Relaxed structures: Amm2 KNbO3(100) on Fm-3m Mg2Sn(111)

6 cells of KNbO3(100) on 5 of Mg2Sn(111), with [011] along [1-21]; the film is strained by +2.5% and −1.4% in the plane and −0.3% along its normal. The learned potential PET-MAD placed the film on the substrate, for up to three pairs of terminations. DFT then relaxed up to 6 Å on each side of the interface, with the rest of the substrate held and the rest of the film rigid, and the same atoms of each slab alone.

The interface (30 K, 60 Mg, 30 Nb, 90 O and 30 Sn atoms), relaxed in r2SCAN+rVV10:
240
Lattice="0 8.2516 0 -11.9102 -4.1258 0 0 0 57.6" pbc="T T F"
Mg -9.526 -0.001 7.127
Mg -4.762 -0.001 7.127
Mg -11.908 4.125 7.127
Mg -7.144 4.125 7.127
Mg -2.38 4.125 7.127
Sn -9.528 -2.752 7.778
Sn -7.146 1.374 7.778
Sn -2.382 1.374 7.778
Sn -4.764 5.5 7.778
Sn 0 5.5 7.778
Mg -11.907 -1.377 8.866
Mg -7.143 -1.377 8.866
Mg -9.525 2.749 8.866
Mg -4.761 2.749 8.866
Mg -2.379 6.875 8.866
Mg -9.525 -2.752 10.75
Mg -11.907 1.374 10.75
Mg -7.143 1.374 10.75
Mg -2.379 1.374 10.75
Mg -4.761 5.5 10.75
Sn -7.146 -1.375 11.756
Sn -9.528 2.75 11.756
Sn -4.764 2.751 11.756
Sn 0 2.751 11.756
Sn -2.382 6.876 11.756
Mg -9.528 0 12.728
Mg -4.764 0 12.728
Mg 0 0 12.728
Mg -7.146 4.126 12.728
Mg -2.382 4.126 12.728
Mg -7.146 -1.375 14.673
Mg -9.528 2.75 14.673
Mg -4.764 2.751 14.673
Mg 0 2.751 14.673
Mg -2.382 6.876 14.673
Sn -9.528 0 15.646
Sn -4.764 0 15.646
Sn 0 0 15.646
Sn -7.146 4.126 15.646
Sn -2.382 4.126 15.646
Mg -9.528 -2.751 16.618
Mg -7.146 1.375 16.618
Mg -2.382 1.375 16.618
Mg -4.764 5.501 16.618
Mg 0 5.501 16.618
Mg -9.528 0 18.563
Mg -4.764 0 18.563
Mg 0 0 18.563
Mg -7.146 4.126 18.563
Mg -2.382 4.126 18.563
Sn -9.528 -2.751 19.535
Sn -7.146 1.375 19.535
Sn -2.382 1.375 19.535
Sn -4.764 5.501 19.535
Sn 0 5.501 19.535
Mg -7.146 -1.375 20.508
Mg -9.528 2.75 20.508
Mg -4.764 2.751 20.508
Mg 0 2.751 20.508
Mg -2.382 6.876 20.508
Mg -9.528 -2.751 22.453
Mg -7.146 1.375 22.453
Mg -2.382 1.375 22.453
Mg -4.764 5.501 22.453
Mg 0 5.501 22.453
Sn -7.146 -1.375 23.425
Sn -9.528 2.75 23.425
Sn -4.764 2.751 23.425
Sn 0 2.75 23.425
Sn -2.382 6.876 23.425
Mg -9.53 -0.021 24.41
Mg -7.136 4.113 24.356
Mg -4.735 0.023 24.485
Mg -0.014 0.027 24.466
Mg -2.403 4.169 24.554
Mg -9.597 2.729 26.22
Mg -7.017 -1.428 26.325
Mg -4.62 2.776 26.421
Mg -0.111 2.899 26.438
Mg -2.324 6.847 26.48
Sn -7.183 4.06 27.219
Sn -9.529 0.005 27.307
Sn -4.681 -0.023 27.433
Sn -0.02 0.058 27.444
Sn -2.407 4.248 27.617
Mg -9.514 -2.732 27.738
Mg -7.099 1.297 27.727
Mg -2.323 1.55 28.582
Mg -5.045 5.37 28.574
Mg -10.778 2.062 28.916
K -11.747 -0.849 30.359
O -1.908 1.396 30.494
O -9.885 1.622 30.545
K -7.754 3.435 30.542
O -5.573 5.489 30.468
K -3.691 -0.76 30.593
O -11.65 -2.667 32.327
O -9.73 -0.663 32.326
Nb -9.678 1.216 32.347
Nb -1.724 1.208 32.33
O -7.7 1.447 32.326
Nb -5.693 5.329 32.309
O -7.767 5.537 32.313
O -5.737 -0.575 32.398
O -11.765 1.381 32.408
O -3.825 1.383 32.412
O -5.765 3.446 32.394
O -1.757 3.532 32.419
O -3.705 5.575 32.427
O -1.763 7.58 32.411
O -9.691 3.595 32.464
Nb -9.68 -2.834 32.612
Nb -5.716 1.253 32.611
Nb -1.746 5.358 32.624
K -11.676 -0.776 34.447
K -7.673 -0.788 34.414
O -9.718 1.381 34.418
O -1.77 1.383 34.434
K -11.664 3.344 34.413
K -3.726 3.338 34.418
K -7.694 3.357 34.446
O -5.747 5.503 34.436
O -9.711 -2.686 34.453
K -3.727 -0.781 34.452
O -5.783 1.379 34.454
O -1.778 5.506 34.467
Nb -9.616 -2.933 36.447
O -11.713 -2.723 36.449
O -9.716 -0.642 36.447
O -5.746 -0.642 36.447
Nb -9.616 1.193 36.447
Nb -5.646 1.193 36.447
Nb -1.676 1.193 36.447
O -11.713 1.403 36.449
O -7.743 1.403 36.449
O -3.773 1.403 36.449
O -9.716 3.484 36.447
O -5.746 3.484 36.447
O -1.776 3.484 36.447
Nb -5.646 5.319 36.447
Nb -1.676 5.319 36.447
O -7.743 5.528 36.449
O -3.773 5.528 36.449
O -1.776 7.609 36.447
O -9.747 -2.722 38.426
K -11.658 -0.776 38.425
K -7.688 -0.776 38.425
K -3.718 -0.776 38.425
O -9.747 1.404 38.426
O -5.777 1.404 38.426
O -1.807 1.404 38.426
K -11.658 3.35 38.425
K -7.688 3.35 38.425
K -3.718 3.35 38.425
O -5.777 5.529 38.426
O -1.807 5.529 38.426
Nb -9.616 -2.933 40.401
O -11.713 -2.723 40.403
O -9.716 -0.642 40.402
O -5.746 -0.642 40.402
Nb -9.616 1.193 40.401
Nb -5.646 1.193 40.401
Nb -1.676 1.193 40.401
O -11.713 1.403 40.403
O -7.743 1.403 40.403
O -3.773 1.403 40.403
O -9.716 3.484 40.402
O -5.746 3.484 40.402
O -1.776 3.484 40.402
Nb -5.646 5.319 40.401
Nb -1.676 5.319 40.401
O -7.743 5.528 40.403
O -3.773 5.528 40.403
O -1.776 7.609 40.402
O -9.747 -2.722 42.38
K -11.658 -0.776 42.379
K -7.688 -0.776 42.379
K -3.718 -0.776 42.379
O -9.747 1.404 42.38
O -5.777 1.404 42.38
O -1.807 1.404 42.38
K -11.658 3.35 42.379
K -7.688 3.35 42.379
K -3.718 3.35 42.379
O -5.777 5.529 42.38
O -1.807 5.529 42.38
Nb -9.616 -2.933 44.355
O -11.713 -2.723 44.357
O -9.716 -0.642 44.356
O -5.746 -0.642 44.356
Nb -9.616 1.193 44.355
Nb -5.646 1.193 44.355
Nb -1.676 1.193 44.355
O -11.713 1.403 44.357
O -7.743 1.403 44.357
O -3.773 1.403 44.357
O -9.716 3.484 44.356
O -5.746 3.484 44.356
O -1.776 3.484 44.356
Nb -5.646 5.319 44.355
Nb -1.676 5.319 44.355
O -7.743 5.528 44.357
O -3.773 5.528 44.357
O -1.776 7.609 44.356
O -9.732 -2.733 46.299
O -9.732 1.392 46.345
O -5.762 1.393 46.299
O -1.791 1.392 46.345
O -5.761 5.518 46.345
O -1.792 5.519 46.299
K -11.665 -0.767 46.402
K -7.71 -0.76 46.37
K -3.725 -0.767 46.402
K -11.68 3.366 46.37
K -7.695 3.359 46.402
K -3.739 3.366 46.37
Nb -9.696 1.291 48.19
Nb -1.756 1.291 48.19
Nb -5.726 5.417 48.19
O -11.776 -2.724 48.462
O -7.688 -2.65 48.47
O -5.771 -0.687 48.466
O -9.72 -0.532 48.462
O -1.78 -0.532 48.462
O -7.806 1.402 48.462
O -11.658 1.475 48.47
O -3.718 1.476 48.47
O -9.741 3.439 48.466
O -1.801 3.439 48.466
O -5.75 3.594 48.462
O -3.836 5.528 48.462
Nb -9.68 -2.908 48.585
Nb -5.71 1.218 48.585
Nb -1.74 5.344 48.585
O -9.743 -2.719 50.339
O -5.773 1.407 50.339
O -1.803 5.533 50.339
K -7.772 -0.72 50.439
K -11.742 3.406 50.439
K -3.802 3.406 50.439

The strained slab of Amm2 KNbO3(100) alone (30 K, 30 Nb and 90 O atoms), relaxed in r2SCAN+rVV10:
150
Lattice="0 8.2516 0 -11.9102 -4.1258 0 0 0 33.6" pbc="T T F"
K -11.749 -0.701 6.798
K -3.808 -0.701 6.798
K -7.779 3.425 6.798
O -9.731 1.436 6.873
O -1.792 1.436 6.874
O -5.761 5.562 6.873
Nb -9.688 1.242 8.631
Nb -1.748 1.242 8.631
Nb -5.718 5.368 8.631
O -11.645 -2.63 8.721
O -9.735 -0.67 8.729
O -11.762 1.425 8.737
O -3.821 1.425 8.738
O -7.675 1.496 8.721
O -5.765 3.456 8.728
O -7.791 5.551 8.737
O -3.705 5.622 8.721
O -1.795 7.582 8.729
O -5.734 -0.519 8.752
O -9.704 3.607 8.752
O -1.763 3.607 8.753
Nb -9.699 -2.813 9.013
Nb -5.729 1.312 9.013
Nb -1.759 5.438 9.013
K -7.687 -0.756 10.799
K -11.673 -0.745 10.829
K -3.733 -0.746 10.829
K -11.657 3.37 10.799
K -7.703 3.38 10.829
K -3.717 3.37 10.799
O -9.727 -2.716 10.852
O -9.721 1.412 10.881
O -5.758 1.41 10.852
O -1.781 1.412 10.881
O -5.751 5.538 10.881
O -1.788 5.536 10.852
Nb -9.61 -2.909 12.846
O -11.707 -2.7 12.848
O -9.71 -0.619 12.846
O -5.74 -0.619 12.846
Nb -9.61 1.217 12.846
Nb -5.64 1.217 12.846
Nb -1.67 1.217 12.846
O -11.707 1.426 12.848
O -7.737 1.426 12.848
O -3.766 1.426 12.848
O -9.71 3.507 12.846
O -5.74 3.507 12.846
O -1.77 3.507 12.846
Nb -5.64 5.342 12.846
Nb -1.67 5.342 12.846
O -7.737 5.552 12.848
O -3.766 5.552 12.848
O -1.77 7.633 12.846
O -9.741 -2.699 14.825
K -11.652 -0.752 14.824
K -7.682 -0.752 14.824
K -3.712 -0.752 14.824
O -9.741 1.427 14.825
O -5.77 1.427 14.825
O -1.8 1.427 14.825
K -11.652 3.373 14.824
K -7.682 3.373 14.824
K -3.712 3.373 14.824
O -5.77 5.553 14.825
O -1.8 5.553 14.825
Nb -9.61 -2.909 16.8
O -11.707 -2.7 16.802
O -9.71 -0.619 16.8
O -5.74 -0.619 16.8
Nb -9.61 1.217 16.8
Nb -5.64 1.217 16.8
Nb -1.67 1.217 16.8
O -11.707 1.426 16.802
O -7.737 1.426 16.802
O -3.766 1.426 16.802
O -9.71 3.507 16.8
O -5.74 3.507 16.8
O -1.77 3.507 16.8
Nb -5.64 5.342 16.8
Nb -1.67 5.342 16.8
O -7.737 5.552 16.802
O -3.766 5.552 16.802
O -1.77 7.633 16.8
O -9.741 -2.699 18.779
K -11.652 -0.752 18.778
K -7.682 -0.752 18.778
K -3.712 -0.752 18.778
O -9.741 1.427 18.779
O -5.77 1.427 18.779
O -1.8 1.427 18.779
K -11.652 3.373 18.778
K -7.682 3.373 18.778
K -3.712 3.373 18.778
O -5.77 5.553 18.779
O -1.8 5.553 18.779
Nb -9.61 -2.909 20.754
O -11.707 -2.7 20.756
O -9.71 -0.619 20.755
O -5.74 -0.619 20.755
Nb -9.61 1.217 20.754
Nb -5.64 1.217 20.754
Nb -1.67 1.217 20.754
O -11.707 1.426 20.756
O -7.737 1.426 20.756
O -3.766 1.426 20.756
O -9.71 3.507 20.755
O -5.74 3.507 20.755
O -1.77 3.507 20.755
Nb -5.64 5.342 20.754
Nb -1.67 5.342 20.754
O -7.737 5.552 20.756
O -3.766 5.552 20.756
O -1.77 7.633 20.755
O -9.726 -2.709 22.698
O -9.725 1.415 22.744
O -5.756 1.416 22.698
O -1.785 1.415 22.744
O -5.755 5.541 22.744
O -1.786 5.542 22.698
K -11.659 -0.744 22.801
K -7.703 -0.737 22.769
K -3.719 -0.744 22.801
K -11.673 3.389 22.769
K -7.689 3.382 22.801
K -3.733 3.389 22.769
Nb -9.69 1.314 24.588
Nb -1.75 1.314 24.588
Nb -5.72 5.44 24.588
O -11.77 -2.7 24.86
O -7.681 -2.627 24.869
O -5.764 -0.663 24.865
O -9.714 -0.508 24.861
O -1.774 -0.508 24.861
O -7.8 1.425 24.86
O -11.652 1.499 24.869
O -3.711 1.499 24.869
O -9.735 3.462 24.865
O -1.794 3.462 24.865
O -5.744 3.617 24.861
O -3.83 5.551 24.86
Nb -9.674 -2.884 24.984
Nb -5.704 1.242 24.984
Nb -1.734 5.367 24.984
O -9.737 -2.695 26.738
O -5.767 1.43 26.738
O -1.797 5.556 26.738
K -7.766 -0.696 26.838
K -11.736 3.429 26.838
K -3.796 3.429 26.838
